Relaxed point defects in Zr3Pb (I-4)

Each is one defect in a periodic cell, named by the atoms that it adds and removes. Nearby atoms may have rearranged, and its site needn't be the most stable one. Unless it was free, the lattice is the bulk crystal's, which may come from another functional.

One Zr vacancy (Pb12Zr35, net moment 0.7 μB), relaxed in r2SCAN:
47
Lattice="0 11.4881 0 5.744 -5.744 8.7809 22.9761 0 17.5617" pbc="T T T"
Zr 2.13 8.258 2.803
Zr 3.298 2.144 3.084
Zr 5.463 4.046 4.29
Pb 3.371 6.152 4.504
Zr 6.904 10.51 5.516
Zr 4.554 0.967 5.553
Pb 5.371 3.354 7.205
Pb 6.052 -3.304 7.305
Zr 7.476 5.483 7.389
Pb 8.996 0.296 7.477
Zr 10.32 6.679 8.457
Zr 9.324 3.295 8.698
Zr 8.23 -2.341 8.996
Zr 6.655 1.195 9.11
Pb 11.854 2.413 10.106
Pb 11.125 9.047 10.136
Zr 13.19 -0.307 10.345
Zr 9.789 0.27 10.339
Pb 8.046 5.555 10.317
Zr 15.095 8.993 11.624
Zr 13.969 3.672 11.768
Zr 10.493 4.574 11.981
Zr 12.497 6.953 12.027
Zr 11.819 1.742 13.081
Pb 16.833 3.347 13.058
Pb 13.919 -0.365 13.289
Zr 15.497 6.057 13.325
Zr 13.638 -3.248 14.569
Zr 14.703 2.192 14.781
Zr 16.287 -1.246 14.901
Zr 18.198 1.187 14.892
Zr 16.926 4.046 16.015
Zr 17.467 7.423 15.952
Pb 19.633 5.38 16.213
Zr 18.43 -0.965 17.234
Zr 19.358 2.488 17.421
Zr 20.494 7.886 17.659
Zr 21.945 4.609 17.908
Zr 22.676 -1.712 18.918
Pb 20.677 0.471 19.111
Zr 21.782 6.708 20.201
Zr 24.215 4.898 20.29
Pb 23.368 2.372 21.645
Zr 24.7 -0.309 22.071
Zr 26.592 -2.481 23.303
Zr 25.44 3.585 23.481
Zr 26.97 -5.454 24.954

One Pb vacancy (Pb11Zr36, net moment 2.4 μB), relaxed in r2SCAN:
47
Lattice="0 11.4881 0 5.744 -5.744 8.7809 22.9761 0 17.5617" pbc="T T T"
Zr 2.179 8.201 2.799
Zr 3.352 2.109 2.905
Zr 5.454 4.042 4.275
Pb 3.308 6.077 4.506
Zr 4.494 0.96 5.478
Zr 6.944 10.537 5.53
Pb 6.002 -3.283 7.194
Pb 5.338 3.283 7.175
Zr 7.39 5.483 7.444
Pb 9.036 0.359 7.452
Zr 10.263 6.695 8.484
Zr 9.321 3.229 8.707
Zr 8.23 -2.166 8.845
Zr 6.699 1.153 9.148
Pb 11.894 2.356 10.128
Pb 11.181 9.078 10.083
Zr 9.788 0.252 10.358
Pb 8.16 5.312 10.423
Zr 13.285 11.134 10.381
Zr 14.011 3.611 11.829
Zr 15.339 8.988 11.824
Zr 10.593 4.523 11.966
Zr 12.468 6.944 12.018
Zr 11.746 1.693 13.083
Pb 17.032 3.407 13.087
Pb 13.888 -0.355 13.32
Zr 15.581 6.107 13.281
Zr 13.652 -3.241 14.559
Zr 14.775 2.173 14.726
Zr 18.157 1.133 14.946
Zr 16.225 -1.22 14.969
Zr 16.965 4.056 15.979
Zr 17.466 7.474 15.951
Pb 19.666 5.392 16.177
Zr 18.426 -1.02 17.243
Zr 19.423 2.483 17.41
Zr 20.511 7.855 17.685
Zr 21.994 4.538 17.979
Zr 22.672 -1.715 18.909
Zr 23.346 1.7 18.954
Pb 20.574 0.401 19.138
Zr 24.195 4.572 20.236
Zr 21.837 6.713 20.262
Zr 24.382 0.41 22.01
Zr 26.377 -2.515 23.222
Zr 25.304 3.504 23.354
Zr 27.005 -5.506 24.955
